Relaxed surfaces of MgGa2Al (Pnma)

Miller indices refer to the conventional cell with roughly a = 7.0 Å, b = 4.3 Å, c = 10.1 Å. A slab's termination, or an adsorbate's site, needn't be the most stable one. Unless it was free, the lattice is the bulk crystal's, which may come from another functional.

A (210) slab (16 Al, 32 Ga and 16 Mg atoms), relaxed in r2SCAN+rVV10:
64
Lattice="9.9682 0 0 0 10.7547 0 0 0 24.1068" pbc="T T F"
Ga 3.422 4.743 7.125
Ga 1.562 10.12 7.125
Mg 3.118 1.798 7.538
Mg 1.866 7.175 7.538
Ga 0.303 1.602 7.662
Ga 4.681 6.979 7.662
Al 0.96 4.195 7.832
Al 4.024 9.572 7.832
Ga 5.261 3.471 8.433
Ga 9.691 8.848 8.433
Al 5.763 0.852 8.514
Al 9.189 6.23 8.514
Mg 8.128 3.262 8.675
Mg 6.824 8.639 8.675
Ga 8.309 0.349 8.812
Ga 6.644 5.726 8.812
Ga 1.659 2.463 9.878
Ga 3.325 7.841 9.878
Mg 3.13 4.925 10.031
Mg 1.854 10.302 10.031
Al 4.115 1.94 10.496
Ga 0.281 4.658 10.485
Al 0.869 7.317 10.496
Ga 4.703 10.035 10.485
Ga 9.699 1.246 11.004
Ga 5.253 6.623 11.004
Al 5.824 4.02 11.078
Al 9.129 9.398 11.078
Mg 6.872 0.997 11.386
Mg 8.08 6.375 11.386
Ga 8.276 3.459 11.584
Ga 6.676 8.836 11.584
Ga 3.292 0.22 12.523
Ga 1.692 5.597 12.523
Mg 1.888 2.681 12.721
Mg 3.096 8.059 12.721
Al 4.145 5.036 13.029
Al 0.84 10.413 13.029
Ga 4.715 2.433 13.102
Ga 0.269 7.81 13.102
Al 9.099 1.739 13.611
Ga 9.687 4.398 13.622
Al 5.853 7.116 13.611
Ga 5.265 9.776 13.622
Mg 6.838 4.131 14.075
Mg 8.114 9.508 14.075
Ga 6.643 1.215 14.229
Ga 8.309 6.593 14.229
Ga 3.324 3.33 15.295
Ga 1.66 8.707 15.295
Mg 3.144 0.417 15.431
Mg 1.84 5.794 15.431
Al 0.779 2.826 15.592
Al 4.205 8.204 15.592
Ga 0.277 0.208 15.674
Ga 4.707 5.585 15.674
Al 9.008 4.861 16.275
Al 5.944 10.238 16.275
Ga 5.287 2.077 16.445
Ga 9.665 7.454 16.445
Mg 8.102 1.881 16.569
Mg 6.85 7.258 16.569
Ga 6.546 4.313 16.981
Ga 8.406 9.691 16.981

A (211) slab (20 Al, 40 Ga and 20 Mg atoms), relaxed in r2SCAN+rVV10:
80
Lattice="10.7547 0 0 3.0187 10.3191 0 0 0 26.3004" pbc="T T F"
Ga 2.509 6.217 7.199
Al 4.997 6.892 7.413
Ga 3.62 2.328 7.558
Ga 1.383 1.026 7.697
Ga 8.998 4.102 7.93
Ga 11.036 7.396 7.856
Mg 8.227 7.737 7.88
Mg 6.609 2.513 7.965
Mg 1.147 3.862 8.024
Al 9.567 1.571 8.058
Ga 4.947 0.231 8.285
Mg 2.764 8.948 8.251
Ga 5.665 9.191 8.286
Al 10.598 10.01 8.281
Ga 6.78 5.344 8.527
Al 4.121 4.6 8.733
Ga 10.122 5.625 9.675
Al 2.028 6.255 9.879
Ga 0.597 1.851 10.155
Ga 9.142 0.306 10.446
Mg 3.545 1.943 10.413
Mg 5.024 7.137 10.4
Ga 5.987 3.512 10.526
Ga 7.849 6.784 10.533
Al 6.476 0.913 10.554
Mg 8.856 3.161 10.729
Mg 10.398 8.25 10.728
Al 7.375 9.351 10.677
Ga 4.777 9.986 10.818
Ga 2.591 8.463 11.127
Al 11.814 4.089 11.321
Ga 3.696 4.7 11.398
Ga 7.11 4.927 12.33
Al 9.701 5.551 12.372
Ga 8.262 1.176 12.747
Ga 9.041 9.911 12.812
Al 3.386 0.224 13.033
Mg 0.464 1.309 13.005
Mg 1.957 6.46 13.049
Ga 2.914 2.795 13.105
Ga 4.822 6.144 13.195
Mg 5.779 2.48 13.252
Mg 7.272 7.63 13.296
Al 4.35 8.715 13.267
Ga 12.469 9.348 13.488
Ga 10.229 7.763 13.553
Al 8.79 3.388 13.928
Ga 11.38 4.012 13.971
Ga 4.04 4.239 14.903
Al 6.677 4.85 14.98
Ga 5.145 0.476 15.173
Ga 5.978 9.272 15.482
Mg 8.093 0.689 15.573
Mg 9.634 5.778 15.571
Al 3.38 9.907 15.623
Al 12.015 8.026 15.746
Ga 10.642 2.156 15.767
Ga 1.749 5.427 15.774
Mg 2.712 1.802 15.9
Mg 4.192 6.996 15.887
Ga 9.349 8.633 15.855
Ga 7.139 7.088 16.145
Al 5.708 2.685 16.422
Ga 8.369 3.315 16.625
Al 3.615 4.339 17.567
Ga 11.711 3.595 17.774
Ga 2.789 8.708 18.016
Al 10.911 9.248 18.019
Ga 5.089 10.068 18.015
Mg 7.991 10.31 18.05
Al 8.924 7.368 18.242
Mg 6.589 5.077 18.276
Mg 11.882 6.426 18.335
Mg 10.264 1.202 18.421
Ga 7.454 1.543 18.445
Ga 9.492 4.837 18.371
Ga 6.353 7.914 18.604
Ga 4.116 6.612 18.743
Al 2.739 2.047 18.888
Ga 5.227 2.722 19.102
